Relaxed surfaces of CaIn3 (Pm-3m)

Miller indices refer to the conventional cell with roughly a = 4.7 Å. A slab's termination, or an adsorbate's site, needn't be the most stable one. Unless it was free, the lattice is the bulk crystal's, which may come from another functional.

A (111) slab (6 Ca and 18 In atoms), relaxed in r2SCAN:
24
Lattice="6.6213 0 0 3.3106 5.7342 0 0 0 28.5356" pbc="T T F"
Ca 0 0 7.454
In 3.311 0.044 7.481
In 1.693 2.845 7.481
In 4.928 2.845 7.481
In 1.678 0.969 10.18
In 4.944 0.969 10.18
In 3.311 3.797 10.18
Ca 6.621 3.823 10.29
Ca 3.311 1.911 12.888
In 6.621 1.885 12.949
In 4.943 4.792 12.949
In 8.299 4.792 12.949
Ca 0 0 15.647
In 3.311 0.026 15.587
In 1.678 2.854 15.587
In 4.943 2.854 15.587
Ca 6.621 3.823 18.246
In 1.633 0.943 18.356
In 4.988 0.943 18.356
In 3.311 3.849 18.356
Ca 3.311 1.911 21.082
In 6.621 1.868 21.055
In 4.928 4.8 21.055
In 8.314 4.8 21.055

A (100) slab (3 Ca and 9 In atoms), relaxed in r2SCAN with the first 4 atoms held:
12
Lattice="4.6819 0 0 0 4.6819 0 0 0 26.7248" pbc="T T F"
Ca 0 0 12.192
In 2.341 2.341 12.192
In 2.341 0 14.533
In 0 2.341 14.533
Ca 0 0 7.393
In 2.341 2.341 7.637
In 2.341 0 9.8
In 0 2.341 9.8
In 2.341 2.341 16.843
Ca 0 0 16.875
In 2.341 0 19.258
In 0 2.341 19.258

A (211) slab (14 Ca and 42 In atoms), relaxed in r2SCAN:
56
Lattice="6.6213 0 0 0 16.2187 0 0 0 28.3997" pbc="T T F"
In 1.57 16.126 7.76
In 5.052 16.126 7.76
Ca 0 2.672 8.435
In 3.311 2.585 8.462
Ca 0 10.704 8.463
In 3.311 11.117 8.595
In 1.728 5.311 9.266
In 4.894 5.311 9.266
In 1.578 13.504 9.287
In 5.044 13.504 9.287
Ca 3.311 8.15 10.06
In 0 8.03 10.322
Ca 3.311 16.121 10.531
In 0 0.047 10.604
In 1.694 2.697 11.314
In 4.927 2.697 11.314
In 1.602 10.752 11.33
In 5.019 10.752 11.33
In 3.311 5.394 12.113
In 3.311 13.307 12.058
Ca 0 5.344 12.211
Ca 0 13.492 12.379
In 1.678 8.089 13.099
In 4.943 8.089 13.099
In 1.691 16.153 13.374
In 4.931 16.153 13.374
In 0 2.703 14.2
Ca 3.311 2.703 14.2
In 0 10.812 14.2
Ca 3.311 10.812 14.2
In 1.691 5.472 15.025
In 4.931 5.472 15.025
In 1.678 13.536 15.301
In 4.943 13.536 15.301
Ca 0 8.133 16.021
Ca 0 0.062 16.189
In 3.311 0.012 16.287
In 3.311 8.317 16.342
In 1.694 2.709 17.085
In 4.927 2.709 17.085
In 1.602 10.873 17.07
In 5.019 10.873 17.07
In 0 5.359 17.795
Ca 3.311 5.504 17.868
In 0 13.595 18.078
Ca 3.311 13.475 18.34
In 1.728 0.095 19.134
In 4.894 0.095 19.134
In 1.578 8.121 19.113
In 5.044 8.121 19.113
In 3.311 10.508 19.805
In 3.311 2.821 19.938
Ca 0 10.921 19.937
Ca 0 2.734 19.965
In 1.57 5.498 20.64
In 5.052 5.498 20.64

A (110) slab (10 Ca and 30 In atoms), relaxed in r2SCAN:
40
Lattice="6.6213 0 0 0 9.3639 0 0 0 31.5731" pbc="T T F"
In 1.751 7.023 7.669
In 4.871 7.023 7.669
Ca 0 0.014 9.147
Ca 0 4.668 9.147
In 3.311 4.752 9.163
In 3.311 9.293 9.163
In 1.695 2.341 10.683
In 4.926 2.341 10.683
In 1.685 7.023 10.861
In 4.936 7.023 10.861
In 0 0.029 12.472
Ca 3.311 0.024 12.508
In 0 4.653 12.472
Ca 3.311 4.658 12.508
In 1.63 2.341 14.094
In 4.991 2.341 14.094
In 1.624 7.023 14.135
In 4.997 7.023 14.135
Ca 0 0 15.787
In 3.311 0 15.787
Ca 0 4.682 15.787
In 3.311 4.682 15.787
In 1.624 2.341 17.438
In 4.997 2.341 17.438
In 1.63 7.023 17.48
In 4.991 7.023 17.48
In 0 4.711 19.101
Ca 3.311 4.706 19.065
In 0 9.335 19.101
Ca 3.311 9.34 19.065
In 1.685 2.341 20.713
In 4.936 2.341 20.713
In 1.695 7.023 20.89
In 4.926 7.023 20.89
In 3.311 0.07 22.41
In 3.311 4.612 22.41
Ca 0 4.696 22.426
Ca 0 9.35 22.426
In 1.751 2.341 23.904
In 4.871 2.341 23.904
